Relaxed structures from a DFT study of N on O's site in amorphous InGaZnO4 of low density (4.75 g/cm³)

They can include metastable forms and reference structures, such as a clean host or a free molecule. Learned potentials proposed many of the starting structures, and made any amorphous part.

A periodic cell (Ga24In24NO95Zn24, charge -1), relaxed in HSE06:
168
Lattice="13.8357 0 0 0 13.8357 0 0 0 13.8357" pbc="T T T"
O 8.61 8.622 0.143
O 7 5.303 0.166
O 13.255 10.272 0.245
O 5.333 11.509 0.173
In 2.891 7.381 0.376
Zn 1.365 10.571 0.549
O 11.784 7.91 0.594
O 3.047 9.575 0.626
O 10.239 11.3 0.747
O 0.881 7.501 0.777
Zn 8.701 4.633 0.871
Ga 8.656 10.31 1.003
O 9.798 6.138 1.283
In 11.524 9.808 1.34
Zn 5.786 5.633 1.539
O 8.515 2.887 1.659
Zn 8.034 13.466 1.704
O 13.329 5.391 1.784
O 4.199 6.795 1.823
Zn 8.548 7.556 1.916
O 7.586 11.457 1.936
Ga 5.766 11.836 1.924
Zn 11.607 6.238 1.986
O 6.088 13.633 2.167
O 9.575 9.282 2.477
O 1.229 10.813 2.536
Zn 0.693 6.696 2.59
O 7.066 6.684 2.661
O 4.604 4.334 2.778
O 4.588 11.189 3.135
O 12.08 10.401 3.242
O 8.643 0.527 3.327
Ga 8.293 2.398 3.361
Ga 3.887 5.913 3.428
Ga 2.805 10.933 3.47
Ga 13.808 9.953 3.559
Ga 5.933 0.626 3.77
O 0.178 8.146 3.784
O 6.492 2.396 3.854
O 11.266 6.689 3.854
O 4.213 1.184 4.021
O 2.171 6.274 4.025
Ga 4.655 3.049 4.094
In 10.287 10.122 4.296
Ga 6.653 6.943 4.405
O 3.094 9.34 4.36
O 6.494 8.739 4.685
Zn 4.911 9.81 4.719
O 2.336 12.24 4.73
O 9.185 3.136 4.845
Ga 8.563 13.332 4.845
O 5.026 6.247 4.879
Zn 9.75 6.964 4.862
Zn 12.71 7.095 4.941
O 8.816 11.515 4.91
Zn 3.213 0.058 5.196
O 8.129 6.06 5.205
O 6.751 13.581 5.228
In 1.774 8.136 5.381
O 0.34 10.181 5.393
N 3.647 3.731 5.544
O 1.711 1.261 5.61
O 9.301 8.766 5.558
O 13.357 13.101 5.642
O 12.515 2.207 5.669
Zn 2.079 5.159 5.674
O 9.979 0.191 5.808
In 7.583 10.021 5.843
Ga 0.95 11.873 5.836
Zn 10.508 2.107 5.876
Ga 8.252 4.365 5.904
Ga 13.832 1.011 6.075
O 0.378 6.676 6.136
O 11.265 10.731 6.119
O 5.769 10.961 6.108
In 11.406 12.701 6.335
O 11.706 7.989 6.532
Ga 2.558 2.597 6.555
O 6.66 3.82 6.565
Zn 13.126 3.806 6.557
Ga 5.843 12.699 6.636
Zn 12.764 9.677 6.714
In 4.956 4.996 6.759
O 4.253 13.529 6.866
O 1.149 3.858 6.973
O 11.829 5.038 7.104
O 2.578 8.773 7.221
O 3.032 5.816 7.346
O 8.942 4.401 7.624
In 10.011 8.744 7.627
O 1.155 11.712 7.626
O 5.654 6.884 7.748
In 12.88 6.803 7.83
O 10.661 2.419 7.873
O 7.957 9.638 7.901
O 0.006 1.067 7.976
O 6.952 12.786 8.115
O 3.019 1.88 8.173
Zn 12.01 1.325 8.311
Ga 10.643 4.221 8.27
In 3.764 7.537 8.333
O 11.767 13.224 8.31
O 8.983 7.154 8.418
O 13.524 9.042 8.386
Zn 1.495 9.895 8.37
In 7.233 3.672 8.66
O 5.168 3.967 8.787
In 1.78 5.003 8.829
In 3.605 13.72 8.832
In 7.059 7.861 8.87
In 0.24 13.061 8.899
Zn 7.848 11.175 9.021
O 10.843 10.086 9.054
O 13.734 5.544 9.236
O 3.863 11.62 9.242
Ga 3.917 2.845 9.457
O 11.678 7.435 9.52
Ga 7.703 13.777 9.469
O 7.392 1.743 9.571
Ga 12.303 9.169 9.821
In 11.051 12.012 9.845
O 9.059 12.574 9.766
O 2.579 6.733 9.917
O 4.979 8.563 9.864
O 10.832 4.73 10.008
O 1.937 13.375 10.04
Ga 4.917 10.424 10.069
O 13.172 11.716 10.139
O 4.562 1.306 10.267
O 2.684 3.887 10.32
O 7.753 4.877 10.285
In 9.319 6.314 10.279
O 1.84 9.644 10.287
O 6.661 10.735 10.479
In 12.496 6.019 10.855
O 7.708 7.745 10.858
In 2.35 11.574 10.993
Ga 6.194 1.501 11.081
Ga 1.8 7.961 11.051
O 6.788 13.592 11.166
Zn 3.237 5.19 11.646
Ga 5.002 7.639 11.583
O 12.412 9.469 11.596
O 5.094 5.831 11.668
O 0.271 7.228 11.838
O 4.246 10.985 11.767
O 11.303 12.491 11.886
O 10.499 6.428 11.969
In 6.874 4.652 12.114
O 3.26 8.025 12.228
In 13.082 11.345 12.228
In 6.376 11.904 12.233
Zn 7.651 9.021 12.293
O 6.576 2.584 12.442
Zn 10.764 4.408 12.376
O 12.676 4.717 12.476
O 1.246 11.665 12.718
O 5.729 8.824 12.804
O 9.142 3.731 12.911
O 8.138 11.02 12.891
In 9.643 12.498 12.998
Zn 13.244 8.417 13.186
O 2.319 5.45 13.294
Ga 4.395 10.004 13.368
Zn 10.122 7.359 13.548
Zn 8.286 2.123 13.62
In 0.302 5.564 13.688
O 8.607 0.206 13.804
